Relaxed crystal structures

Zn5TeSe4 (I-4m2), relaxed in r2SCAN:
{"group": "I-4m2", "cell": {"a": 4.078, "c": 28.681}, "sites": [["Zn", "2a", 0, 0, 0], ["Zn", "4e", 0, 0, 0.1937], ["Zn", "4e", 0, 0, 0.4033], ["Te", "2c", 0, 0.5, 0.25], ["Se", "4f", 0, 0.5, 0.0483], ["Se", "4f", 0, 0.5, 0.6451]]}

FeTeSe (P213), relaxed in r2SCAN:
{"group": "P2_13", "cell": {"a": 6.434}, "sites": [["Fe", "4a", 0.0123, 0.0123, 0.0123], ["Te", "4a", 0.38, 0.38, 0.38], ["Se", "4a", 0.6147, 0.6147, 0.6147]]}

K2TeSe3 (P21/c), relaxed in r2SCAN:
{"group": "P2_1/c", "cell": {"a": 10.254, "b": 6.643, "c": 13.236, "beta": 105.07}, "sites": [["K", "4e", 0.0054, 0.2473, 0.125], ["K", "4e", 0.3387, 0.2457, 0.4542], ["Te", "4e", 0.2854, 0.7111, 0.1651], ["Se", "4e", 0.033, 0.7444, 0.1323], ["Se", "4e", 0.3233, 0.7462, 0.4864], ["Se", "4e", 0.3353, 0.1536, 0.7026]]}

Rb2TeSe4 (C2/m), relaxed in r2SCAN:
{"group": "C2/m", "cell": {"a": 11.137, "b": 8.678, "c": 5.331, "beta": 115.34}, "sites": [["Rb", "4i", 0.3219, 0, 0.664], ["Te", "2a", 0, 0, 0], ["Se", "8j", 0.0815, 0.2351, 0.7338]]}

CsTeSe3 (P21/c), relaxed in r2SCAN:
{"group": "P2_1/c", "cell": {"a": 7.539, "b": 6.84, "c": 13.801, "beta": 96.05}, "sites": [["Cs", "4e", 0.1434, 0.1118, 0.3602], ["Te", "4e", 0.3741, 0.5631, 0.6264], ["Se", "4e", 0.1178, 0.5944, 0.4721], ["Se", "4e", 0.3478, 0.0082, 0.7101], ["Se", "4e", 0.45, 0.2003, 0.5852]]}
